Crystal record: Ba6ZrSe8 (Fm-3m)

This crystal was modelled from Ca6ZrSe8 (Fm-3m; itself a constructed crystal) by replacing Ca by Ba.

Method
The geometry is from r2SCAN (our DFT code, 500 eV cutoff) under symmetry constraints. Single-point runs followed with the hybrid HSE06 (our DFT code).

Computing times, on virtual CPUs of a shared AMD EPYC server
Method | k-points | One run
r2SCAN (our DFT code) | 4×4×4 | 38 s on 2 CPUs
r2SCAN (VASP) | 4×4×4 | not given
revTPSS (VASP) | 4×4×4 | not given
HSE06 (our DFT code) | 2×2×2 | 53 s on 2 CPUs
DSH (VASP) | 2×2×2 | not given
One run is the wall time to compute the 15-atom cell from scratch, at fixed geometry with those k-points, plus any analysis of its bands, orbitals and charges, which differs between methods. One run of DSH (VASP) leaves out the run for its permittivity.

For the thermal conductivity, force constants were fitted to randomly displaced supercells, with k-meshes of their own, for the phonons' Boltzmann equation with three-phonon, four-phonon and isotope scattering. The crystal is perfect, ordered and at its 0 K volume, and conduction and scattering by electrons are left out. With r2SCAN or PBEsol, half of about 90 measured crystals came within a fifth and nine in ten within a factor of 2, not counting the softest and most anharmonic, for which no value is given. Heat that tunnels between modes is added, by Wigner's formula. A learned potential lacks long-range dipole forces, and is typically 10 to 25% from DFT.

Properties
Band gap (eV): r2SCAN gives 2.31, HSE06 gives 2.78
Formation energy (eV/atom): r2SCAN gives −2.210
Volume per atom (Å³): r2SCAN gives 36.98
Mean lattice thermal conductivity at 300 K (W/(m K)): r2SCAN gives 2.05

In r2SCAN the gap is direct; the valence edge is mainly Se p. The hybrid DSH in the program VASP disagrees on the band gap, giving 3.55 eV.

Stability
At 0 K, r2SCAN finds no imaginary vibration at the zone centre.

Structure
The crystal is cubic (Fm-3m). Its primitive cell in extended XYZ format, in Å:
15
Lattice="0 6.5214 6.5214 6.5214 0 6.5214 6.5214 6.5214 0" pbc="T T T"
Ba 0 3.261 3.261
Ba 3.261 6.521 3.261
Ba 6.521 3.261 3.261
Ba 3.261 0 3.261
Ba 3.261 3.261 6.521
Ba 3.261 3.261 0
Se 3.261 3.261 3.261
Se 9.782 9.782 9.782
Se 2.766 6.521 6.521
Se 10.277 6.521 6.521
Se 6.521 2.766 6.521
Se 6.521 10.277 6.521
Se 6.521 6.521 2.766
Se 6.521 6.521 10.277
Zr 0 0 0